Relaxed structures: amorphous Zr84Ti9Ta7 oxide

A learned potential made each cell by melting and quenching, and DFT then relaxed it at 0 K.

A cell of the glass, with its volume free (O67Ta2Ti3Zr28), relaxed in r2SCAN+rVV10:
100
Lattice="10.6432 0 0 0 10.6432 0 0 0 10.6432" pbc="T T T"
O 5.521 4.005 0.198
O 7.173 9.282 0.159
O 9.93 6.225 0.334
O 4.411 6.252 0.516
O 10.566 3.521 0.735
Zr 1.691 2.411 0.933
Zr 5.009 2.017 1.116
O 10.373 8.943 1.061
Zr 8.663 3.48 1.506
O 2.101 7.246 1.499
O 0.6 0.742 1.606
O 2.539 4.367 1.569
O 7.598 5.186 1.642
Zr 0.857 5.553 1.589
O 4.578 8.537 1.684
O 7.021 2.347 1.794
Zr 5.565 5.308 1.901
O 3.229 1.496 2.004
O 8.393 7.898 2.009
Zr 6.542 9.052 2.104
O 5.744 0.327 2.369
O 4.764 3.583 2.644
O 9.783 4.849 2.698
O 2.457 9.717 2.668
O 6.328 7.07 2.86
Zr 9.99 9.315 2.945
Ta 3.107 8.028 2.962
O 8.169 10.186 3.056
O 1.34 2.828 3.212
O 4.072 6.069 3.309
Zr 8.356 6.304 3.413
Zr 7.183 1.268 3.548
O 8.875 2.548 3.589
Zr 2.185 0.869 3.66
O 1.361 5.489 3.669
Zr 3.108 4.205 3.756
O 10.107 7.506 3.847
O 6.793 5.073 4.2
O 0.506 10.385 4.247
Zr 10.5 3.615 4.384
O 4.563 8.412 4.356
O 2.056 7.973 4.591
O 3.355 2.446 4.814
O 6.192 2.439 4.874
Zr 5.568 6.648 4.877
O 7.399 7.852 4.957
O 9.409 5.268 5.16
O 3.283 10.64 5.183
O 6.197 10.606 5.249
Zr 0.524 6.547 5.44
O 4.167 5.088 5.621
O 0.435 1.923 5.726
O 8.88 10.309 5.715
O 1.223 4.438 5.814
Ti 7.37 9.389 5.948
Zr 4.694 1.407 6.023
Zr 7.005 3.949 5.979
Zr 3.388 8.778 6.036
Zr 0.124 10.353 6.248
O 0.033 8.296 6.491
O 6.711 5.811 6.693
O 2.248 6.939 6.728
O 4.784 7.429 6.766
Zr 1.504 2.98 7.153
O 5.552 3.01 7.232
Ti 3.658 5.76 7.254
O 3.024 1.699 7.403
O 1.982 9.642 7.38
O 8.131 3.264 7.502
O 4.691 10.399 7.556
O 7.086 8.731 7.665
O 10.619 6.116 7.957
O 10.364 0.572 8.073
O 7.584 0.687 8.092
O 2.788 4.372 8.058
Ti 6.368 6.953 8.22
O 10.601 3.14 8.436
Zr 1.059 7.836 8.352
Ta 9.008 1.784 8.648
O 5.079 5.382 8.63
Zr 2.986 0.252 8.839
Zr 6.339 3.451 9.081
O 2.846 6.885 9.103
Zr 6.158 10.155 9.091
O 7.755 6.533 9.318
O 5.326 8.114 9.304
O 10.015 8.741 9.258
Zr 10.088 4.884 9.396
O 1.518 1.249 9.835
O 5.959 1.621 9.846
O 8.313 3.545 9.939
O 1.94 9.244 9.852
Zr 3.403 4.819 10.097
O 1.357 5.064 10.16
O 4.338 10.288 10.214
O 9.17 1.091 10.384
O 3.439 2.735 10.376
Zr 0.17 10.463 10.437
Zr 3.69 8.155 10.504
Zr 8.789 7.855 10.597

A cell of the glass, with its volume free (O67Ta2Ti3Zr28), relaxed in r2SCAN+rVV10:
100
Lattice="10.7984 0 0 0 10.7984 0 0 0 10.7984" pbc="T T T"
O 4.807 3.186 0.041
O 6.634 8.783 0.072
O 8.628 10.406 0.167
Zr 4.502 1.141 0.405
O 0.536 4.045 0.397
O 5.644 6.267 0.485
O 3.303 7.657 0.48
O 8.939 5.983 0.796
O 0.786 7.547 0.763
O 1.226 10.218 1.026
O 7.353 3.655 1.101
Zr 10.176 0.385 1.425
Zr 3.874 5.824 1.361
O 5.674 10.748 1.626
Zr 7.409 9.67 1.737
O 2.665 4.261 1.808
Zr 7.101 5.671 1.819
Zr 2.411 8.816 2.021
O 8.178 0.927 2.137
Zr 10.001 7.321 2.113
O 9.497 9.313 2.219
O 3.906 1.62 2.323
O 10.134 2.557 2.281
Ta 0.763 3.922 2.358
O 7.506 7.582 2.541
O 0.221 5.666 2.701
Ta 7.835 2.644 2.852
O 5.128 4.988 2.856
O 3.531 7.091 2.973
O 3.507 9.876 3.195
O 8.161 4.622 3.323
O 0.955 8.229 3.266
O 6.099 2.331 3.416
O 1.742 2.606 3.386
Zr 3.847 3.32 3.41
O 0.138 0.268 3.508
Zr 4.996 0.296 3.559
O 6.683 9.872 3.757
O 9.45 7.313 4.169
O 8.669 2.028 4.506
O 10.786 4.022 4.502
O 2.832 4.861 4.529
Zr 0.016 1.947 4.596
Zr 7.601 8.284 4.729
Zr 0.099 9.335 4.676
Zr 4.161 6.469 4.841
Zr 9.282 5.375 5.012
O 6.18 6.863 5.1
O 9.013 9.8 5.165
O 4.032 2.519 5.268
O 4.495 0.07 5.608
O 1.7 10.173 5.707
O 1.462 2.484 5.995
O 4.108 8.248 6.048
Zr 8.11 0.643 6.078
O 7.906 4.448 6.074
Zr 1.53 4.532 6.094
O 6.541 1.869 6.31
O 10.046 1.294 6.438
O 4.923 5.045 6.361
O 8.367 7.056 6.378
O 6.827 9.629 6.361
O 10.655 5.556 6.526
O 2.605 6.396 6.529
O 0.28 8.199 6.467
Zr 2.802 1.039 6.59
Ti 5.215 2.939 6.76
Ti 5.049 9.635 6.819
Zr 6.907 5.752 7.137
Zr 2.192 8.548 7.07
O 4.226 1.896 7.809
Zr 9.827 7.277 7.835
O 3.268 10.122 7.799
O 2.666 4.073 7.861
O 8.347 0.705 8.13
Zr 3.865 5.715 8.11
O 1.344 1.045 8.182
O 6.004 4.018 8.282
Zr 10.162 1.753 8.489
O 5.603 6.744 8.541
O 8.506 5.751 8.627
O 5.642 9.506 8.636
O 0.255 3.583 8.723
O 3.193 7.557 8.738
O 8.819 8.706 8.655
O 1.12 8.803 9.041
O 0.295 6.243 9.229
Zr 7.549 10.064 9.323
O 8.707 3.055 9.558
Zr 2.031 3.528 9.788
Zr 1.817 10.702 9.837
O 6.285 1.107 10.048
Zr 6.609 3.034 9.98
Zr 9.675 4.766 9.961
Ti 1.632 7.246 10.011
Zr 4.959 8.165 9.998
O 2.908 5.409 10.109
O 10.727 0.951 10.271
O 2.601 1.741 10.482
O 3.68 10.087 10.574

A cell of the glass, with its volume free (O65Ta2Ti3Zr27), relaxed in r2SCAN+rVV10:
97
Lattice="10.6362 0 0 0 10.6362 0 0 0 10.6362" pbc="T T T"
O 5.75 5.471 0.012
Zr 3.907 4.707 0.212
O 7.174 7.431 0.164
O 4.509 8.079 0.603
O 9.535 8.874 0.584
O 9.187 6.3 0.703
O 5.089 2.844 0.758
Zr 3.106 9.523 0.884
Zr 9.045 2.735 1.04
O 4.324 0.525 1.081
O 9.507 0.637 1.268
O 7.55 4.239 1.344
O 0.503 2.72 1.398
O 1.288 8.283 1.363
O 0.887 5.653 1.596
Ti 8.328 7.766 1.658
O 1.776 0.441 1.886
O 3.584 5.872 1.979
Zr 0.012 9.833 2.241
O 6.695 8.684 2.378
O 6.64 1.104 2.515
Ta 4.912 1.931 2.473
Zr 5.032 7.399 2.539
O 3.265 8.461 2.788
Zr 1.732 6.677 2.936
O 8.044 6.402 2.976
O 3.236 2.822 3.095
O 8.88 3.121 3.062
O 9.264 8.629 3.116
Zr 1.379 2.14 3.267
O 5.587 3.413 3.53
Zr 7.318 4.485 3.452
O 4.508 0.393 3.693
O 10.448 0.761 3.735
O 5.572 5.838 3.702
Zr 6.508 10.16 3.89
O 1.187 9.14 4.062
O 0.058 6.34 4.174
O 2.353 5.272 4.407
O 5.003 8.548 4.384
Zr 3.159 9.732 4.53
O 0.411 3.27 4.635
O 8.185 0.281 4.74
Zr 4.206 4.64 4.702
Zr 8.895 7.261 4.697
Zr 9.195 2.121 4.841
O 2.046 0.79 4.935
O 7.405 2.942 5.219
O 7.266 8.442 5.328
O 7.584 5.576 5.36
Ti 0.41 10.437 5.448
Zr 0.644 5.08 5.768
O 9.748 8.92 5.817
O 6.055 0.202 5.938
O 4.433 3.121 6.146
O 4.412 6.104 6.15
Zr 5.358 7.948 6.338
O 9.984 1.027 6.442
O 9.615 6.387 6.503
O 3.751 9.279 6.461
O 1.538 6.8 6.588
Zr 6.159 2.077 6.651
Zr 8.065 9.95 6.684
O 9.659 3.85 6.836
O 1.228 9.695 6.887
Ti 8.159 5.125 7.027
O 2.014 4.341 7.161
Zr 0.065 7.96 7.556
O 7.268 3.578 7.74
O 7.718 1.026 7.826
O 6.648 8.784 7.751
Zr 3.281 2.989 8.001
Zr 2.926 6.228 8.017
O 2.259 1.254 8.331
Zr 8.979 2.571 8.325
O 4.472 7.52 8.289
Zr 2.721 9.892 8.257
O 5.067 1.884 8.45
O 9.324 9.438 8.384
O 7.542 6.013 8.503
O 4.147 4.661 8.739
O 10.267 6.616 8.945
O 1.808 8.08 8.853
O 4.407 10.007 9.483
O 10.232 1.526 9.577
Zr 5.782 8.351 9.601
O 9.006 3.997 9.882
O 2.352 5.869 10.004
O 2.719 3.033 10.15
Zr 8.813 10.463 10.089
Zr 5.679 1.106 10.189
O 1.78 10.229 10.162
O 7.706 1.763 10.32
O 6.859 10.026 10.266
Ta 7.68 5.488 10.399
Zr 1.417 1.573 10.51
Zr 0.612 6.832 10.613

A cell of the glass, with its volume free (O65Ta2Ti3Zr27), relaxed in r2SCAN+rVV10:
97
Lattice="10.5626 0 0 0 10.5626 0 0 0 10.5626" pbc="T T T"
Zr 10.496 0.475 0.237
O 4.298 4.347 0.237
O 4.518 1.587 0.415
O 2.868 6.906 0.436
O 6.961 7.484 0.448
Zr 2.192 8.801 0.453
O 9.081 9.253 0.549
Zr 0.485 5.996 0.552
O 6.874 3.146 0.779
Zr 7.63 5.435 0.863
O 6.564 10.066 0.976
O 9.322 1.765 1.199
O 9.505 4.657 1.33
Zr 3.027 3.042 1.394
O 1.206 1.804 1.572
O 1.449 4.357 1.551
O 0.741 9.768 1.678
Zr 4.671 10.509 1.696
Zr 7.433 1.596 1.925
Ta 7.88 8.684 1.968
O 8.641 6.896 2.133
O 6.178 5.535 2.319
O 0.711 6.947 2.444
Zr 10.355 3.162 2.49
O 3.083 9.236 2.457
O 3.363 1.247 2.708
O 6.109 8.25 2.938
O 8.33 10.379 2.863
O 5.816 1.011 3.031
Zr 1.536 0.399 3.123
O 3.976 3.72 3.096
O 8.177 2.813 3.244
O 3.693 6.52 3.523
Zr 2.128 7.81 3.689
Ta 5.713 6.583 3.764
O 1.55 3.258 3.943
Zr 9.682 6.341 3.904
O 10.455 1.388 3.959
O 9.728 4.373 4.207
O 8.705 8.292 4.162
O 0.705 9.315 4.397
Zr 4.509 1.683 4.522
Zr 2.953 4.682 4.5
O 7.448 6.13 4.535
Zr 9.198 10.26 4.742
O 1.287 6.202 4.826
O 2.399 0.71 5.059
O 6.117 2.933 5.128
Zr 8.193 3.19 5.249
O 4.815 5.455 5.415
O 2.851 8.387 5.541
O 8.016 1.203 5.561
O 5.213 0.362 5.743
Zr 1.116 2.275 5.662
O 5.871 7.744 5.685
O 3.717 3.144 5.759
Ti 7.757 7.633 5.876
O 9.458 6.521 5.966
O 10.452 0.388 6.349
O 8.026 9.427 6.289
Ti 5.314 4.063 6.43
Zr 1.499 9.699 6.506
O 9.894 2.808 6.628
O 1.64 4.205 6.554
O 7.257 4.374 6.771
Zr 0.863 6.23 6.881
Zr 4.261 8.049 7.037
Zr 6.647 0.316 7.151
O 0.345 8.206 7.401
O 1.911 1.595 7.538
O 2.818 6.594 7.59
O 7.888 7.307 7.805
Ti 9.551 1.371 7.89
O 5.428 9.448 7.893
O 2.956 9.605 7.854
O 10.257 4.977 8
O 7.849 1.69 8.197
O 4.739 4.343 8.186
Zr 8.339 5.407 8.171
O 5.214 1.595 8.385
Zr 1.205 3.435 8.507
O 4.969 7.191 8.881
O 10.093 10.367 8.879
Zr 3.335 0.852 8.957
O 7.63 9.631 8.959
Zr 9.327 8.45 9.107
O 10.339 2.277 9.322
O 7.012 4.803 9.547
O 1.608 5.176 9.53
Zr 3.609 5.798 9.462
O 2.643 2.685 9.724
Zr 5.59 3.148 9.764
Zr 6.021 8.777 9.767
O 9.175 6.357 9.975
O 1.874 0.084 10.146
O 0.603 7.923 10.152
O 4.164 9.535 10.455

A cell of the glass, with its volume free (O68Ta4Ti2Zr27), relaxed in r2SCAN+rVV10:
101
Lattice="10.7689 0 0 0 10.7689 0 0 0 10.7689" pbc="T T T"
O 4.528 6.666 0.072
O 2.399 8.224 0.176
O 2.131 5.445 0.385
O 6.004 2.093 0.469
Zr 0.956 1.712 0.615
Ta 6.894 3.781 0.567
O 1.12 10.342 0.588
O 7.576 5.651 0.711
Ti 8.855 0.058 1.041
Zr 4.362 8.626 0.97
Ta 4.384 1.253 1.083
Zr 9.128 7.02 1.28
O 4.947 4.409 1.466
O 9.493 9.165 1.458
O 0.363 7.086 1.727
O 10.145 1.328 1.917
Ta 1.044 4.963 1.931
O 6.009 7.883 1.868
O 5.267 10.479 1.915
O 2.636 1.043 1.953
Zr 1.01 8.971 1.974
O 1.582 3.199 2.27
O 9.927 4.899 2.303
O 7.161 3.663 2.508
O 7.809 0.544 2.702
O 2.955 8.557 2.699
O 4.823 2.104 2.855
O 8.208 6.746 3.107
O 2.012 5.642 3.318
Zr 5.197 4.224 3.426
Ti 6.077 0.345 3.528
O 4.596 6.246 3.649
O 0.288 9.976 3.584
Zr 9.643 1.037 3.831
Zr 8.577 4.56 3.804
Zr 6.375 7.343 3.752
Zr 2.798 1.782 3.919
O 4.108 0.188 4.26
Zr 2.85 7.315 4.342
O 6.481 9.475 4.262
O 0.771 1.619 4.525
O 9.08 2.768 4.525
O 3.611 3.574 4.592
O 6.7 5.113 4.571
O 0.691 7.426 4.609
O 6.313 1.425 5.187
O 9.063 10.323 5.214
Zr 0.203 9.294 5.496
O 9.137 5.355 5.627
O 4.42 8.079 5.637
O 2.199 9.183 5.582
O 7.277 7.439 5.714
O 1.049 4.104 5.801
Zr 0.23 6 6.007
O 2.711 1.345 6.085
Zr 3.866 10.145 6.055
O 2.533 6.24 6.157
Zr 7.6 9.321 6.152
Zr 0.815 2.175 6.526
Zr 3.159 4.274 6.512
O 4.983 5.345 6.557
O 9.91 7.93 6.644
Zr 7.089 5.606 6.727
Ta 6.329 2.043 6.974
O 7.269 3.594 7.005
O 5.834 9.942 6.98
O 0.171 0.128 7.052
O 4.579 2.867 7.192
Zr 4.181 7.047 7.415
O 7.769 0.954 7.672
O 2.116 3.13 7.87
O 10.093 2.575 7.983
O 3.336 10.51 8.014
O 0.334 5.916 8.052
O 6.116 6.991 8.101
O 8.299 9.366 8.161
O 8.393 5.741 8.397
O 2.727 8.033 8.422
Zr 9.574 0.619 8.465
Zr 3.411 1.692 8.578
O 5.505 1.252 8.691
O 3.196 5.492 8.664
Zr 9.45 7.543 8.691
Zr 6.433 10.239 9.043
Zr 9.836 4.25 9.307
O 0.343 8.546 9.263
O 1.576 1.05 9.399
Zr 2.052 9.779 9.543
Zr 1.594 6.726 9.596
O 5.893 4.628 9.808
O 5.573 8.749 10.007
Zr 6.451 6.768 10.128
O 8.368 3.305 10.286
O 10.24 6.148 10.296
O 8.205 7.839 10.323
O 9.944 0.814 10.373
O 3.478 2.595 10.524
Zr 3.942 4.713 10.483
O 3.838 10.582 10.622
O 7.586 10.755 10.552
O 0.346 3.548 10.656

A cell of the glass, with its volume free (O67Ta2Ti3Zr28), relaxed in r2SCAN+rVV10:
100
Lattice="10.7664 0 0 0 10.7664 0 0 0 10.7664" pbc="T T T"
Ti 9.689 5.897 0.112
O 2.419 5.967 0.06
O 6.319 2.833 0.297
Ta 7.018 8.341 0.312
O 7.991 0.821 0.497
Zr 5.94 0.762 0.68
Zr 1.377 3.017 0.666
Zr 2.271 10.46 0.815
O 5.39 7.432 0.941
O 10.161 2.365 1.043
Zr 4.103 5.296 1.03
O 8.212 7.04 1.106
O 0.08 10.334 1.244
Ti 1.748 7.251 1.305
O 0.093 6.614 1.395
O 4.257 10.391 1.378
O 8.755 4.537 1.462
O 3.315 3.483 1.648
O 6.741 9.619 1.835
O 1.9 1.241 2.2
O 5.802 4.838 2.199
O 3.336 6.69 2.307
O 2.349 8.959 2.253
O 0.981 3.918 2.5
Zr 4.416 8.528 2.468
O 6.097 1.618 2.746
Zr 7.446 6.078 2.732
Zr 9.767 3.475 2.95
Zr 10.717 0.366 3.141
O 9.013 1.585 3.193
Zr 7.639 0.036 3.472
Ta 5.968 3.367 3.472
Zr 2.487 2.834 3.561
O 5.99 7.352 3.623
O 9.243 9.797 3.577
O 7.645 4.132 3.748
O 4.213 4.061 4.038
O 8.662 6.687 4.088
O 0.601 2.112 4.245
O 3.703 8.626 4.439
O 5.987 9.985 4.465
O 3.642 1.168 4.611
O 0.796 10.152 4.719
O 10.098 4.352 4.753
O 0.989 6.775 4.828
Zr 2.708 10.237 5.291
O 7.546 0.974 5.367
O 5.846 2.927 5.395
Zr 5.479 8.169 5.394
O 2.288 3.661 5.534
Zr 9.936 6.289 5.539
Zr 5.543 0.859 5.717
Zr 0.252 3.094 6.106
O 4.377 6.504 6.079
Zr 4.216 4.075 6.17
Zr 2.178 6.659 6.332
O 10.101 1.185 6.399
O 4.411 9.985 6.544
O 9.922 8.099 6.632
O 1.897 8.711 6.662
Zr 10.691 10.048 6.698
O 1.886 0.515 6.934
O 0.577 5.199 6.914
O 8.98 3.363 6.953
O 8.42 6.085 7.138
O 6.481 8.056 7.165
Zr 8.271 1.335 7.381
O 4.152 2.446 7.488
O 6.29 0.563 7.577
O 5.966 4.677 7.559
O 8.733 10.092 7.612
O 3.342 5.143 7.751
Ti 7.928 4.485 7.876
O 1.048 2.954 8.019
Zr 8.489 8.038 8.158
Zr 5.218 6.532 8.313
O 1.595 6.843 8.354
Zr 2.437 1.613 8.579
O 4.077 8.157 8.643
Zr 4.945 10.149 8.576
O 7.167 2.732 8.656
Zr 1.547 4.863 8.837
Zr 1.985 8.705 8.775
O 0.286 9.891 8.763
O 9.391 1.624 9.231
Zr 5.269 3.231 9.242
O 3.038 10.409 9.362
O 9.76 6.942 9.472
O 6.846 7.237 9.451
O 8.481 4.68 9.62
O 4.765 1.267 9.762
O 2.83 3.381 9.799
O 5.037 5.177 9.959
O 8.588 9.122 10.117
O 6.1 9.831 10.127
O 1.357 1.224 10.342
Zr 9.824 10.746 10.32
O 0.26 4.49 10.406
Zr 8.414 2.855 10.655
O 1.684 8.566 10.739
